Relaxed crystal structures

Hf4C3O2 (P-3m1), relaxed in r2SCAN:
{"group": "P-3m1", "cell": {"a": 3.266, "c": 12.88}, "sites": [["C", "1a", 0, 0, 0], ["Hf", "2d", "1/3", "2/3", 0.1047], ["C", "2d", "2/3", "1/3", 0.2094], ["Hf", "2c", 0, 0, 0.3164], ["O", "2d", "1/3", "2/3", 0.388]]}

Hf7C6O2 (P-3m1), relaxed in r2SCAN:
{"group": "P-3m1", "cell": {"a": 3.272, "c": 20.913}, "sites": [["Hf", "1a", 0, 0, 0], ["C", "2d", "1/3", "2/3", 0.0642], ["Hf", "2d", "2/3", "1/3", 0.1282], ["C", "2c", 0, 0, 0.1927], ["Hf", "2d", "1/3", "2/3", 0.2568], ["C", "2d", "2/3", "1/3", 0.3212], ["Hf", "2c", 0, 0, 0.387], ["O", "2d", "1/3", "2/3", 0.431]]}

Hf5Ta2C6O2 (P-3m1), relaxed in r2SCAN:
{"group": "P-3m1", "cell": {"a": 3.232, "c": 20.713}, "sites": [["Hf", "1a", 0, 0, 0], ["C", "2d", "1/3", "2/3", 0.0655], ["Ta", "2d", "2/3", "1/3", 0.1268], ["C", "2c", 0, 0, 0.1876], ["Hf", "2d", "1/3", "2/3", 0.2534], ["C", "2d", "2/3", "1/3", 0.3185], ["Hf", "2c", 0, 0, 0.385], ["O", "2d", "1/3", "2/3", 0.4305]]}

Hf5Ta2C6O2 (P-3m1), relaxed in PBEsol:
{"group": "P-3m1", "cell": {"a": 3.213, "c": 20.974}, "sites": [["Hf", "1a", 0, 0, 0], ["C", "2d", "1/3", "2/3", 0.0642], ["Ta", "2d", "2/3", "1/3", 0.1245], ["C", "2c", 0, 0, 0.1841], ["Hf", "2d", "1/3", "2/3", 0.2486], ["C", "2d", "2/3", "1/3", 0.3126], ["Hf", "2c", 0, 0, 0.3778], ["O", "2d", "1/3", "2/3", 0.4232]]}

Hf4TiTa2C6O2 (P-3m1), relaxed in r2SCAN:
{"group": "P-3m1", "cell": {"a": 3.21, "c": 20.506}, "sites": [["Ti", "1a", 0, 0, 0], ["C", "2d", "1/3", "2/3", 0.0603], ["Ta", "2d", "2/3", "1/3", 0.1211], ["C", "2c", 0, 0, 0.1833], ["Hf", "2d", "1/3", "2/3", 0.25], ["C", "2d", "2/3", "1/3", 0.3159], ["Hf", "2c", 0, 0, 0.3833], ["O", "2d", "1/3", "2/3", 0.4298]]}

Hf5Ta2C6O2 (R-3m), relaxed in r2SCAN:
{"group": "R-3m", "cell": {"a": 3.241, "c": 59.7}, "sites": [["Hf", "3a", 0, 0, 0], ["C", "6c", 0, 0, 0.6894], ["Ta", "6c", 0, 0, 0.3772], ["C", "6c", 0, 0, 0.065], ["Hf", "6c", 0, 0, 0.7544], ["C", "6c", 0, 0, 0.4437], ["Hf", "6c", 0, 0, 0.1334], ["O", "6c", 0, 0, 0.8155]]}

Hf5W2C6O2 (R-3m), relaxed in r2SCAN:
{"group": "R-3m", "cell": {"a": 3.22, "c": 59.53}, "sites": [["Hf", "3a", 0, 0, 0], ["C", "6c", 0, 0, 0.6892], ["W", "6c", 0, 0, 0.3766], ["C", "6c", 0, 0, 0.0633], ["Hf", "6c", 0, 0, 0.7526], ["C", "6c", 0, 0, 0.4421], ["Hf", "6c", 0, 0, 0.1319], ["O", "6c", 0, 0, 0.8143]]}

Hf5Nb2C6O2 (R-3m), relaxed in r2SCAN:
{"group": "R-3m", "cell": {"a": 3.247, "c": 59.614}, "sites": [["Hf", "3a", 0, 0, 0], ["C", "6c", 0, 0, 0.6892], ["Nb", "6c", 0, 0, 0.3774], ["C", "6c", 0, 0, 0.0655], ["Hf", "6c", 0, 0, 0.7548], ["C", "6c", 0, 0, 0.4441], ["Hf", "6c", 0, 0, 0.1338], ["O", "6c", 0, 0, 0.8158]]}

Hf5Ta2C6O2 (R-3m), relaxed in r2SCAN:
{"group": "R-3m", "cell": {"a": 3.24, "c": 119.706}, "sites": [["Hf", "3a", 0, 0, 0], ["C", "6c", 0, 0, 0.3446], ["Hf", "6c", 0, 0, 0.6891], ["C", "6c", 0, 0, 0.0339], ["Ta", "6c", 0, 0, 0.3777], ["C", "6c", 0, 0, 0.7216], ["Hf", "6c", 0, 0, 0.0663], ["C", "6c", 0, 0, 0.4109], ["Ta", "6c", 0, 0, 0.7548], ["C", "6c", 0, 0, 0.0987], ["Hf", "6c", 0, 0, 0.4433], ["C", "6c", 0, 0, 0.7879], ["Hf", "6c", 0, 0, 0.1328], ["O", "6c", 0, 0, 0.4738], ["O", "6c", 0, 0, 0.1588], ["Hf", "3b", 0, 0, 0.5]]}
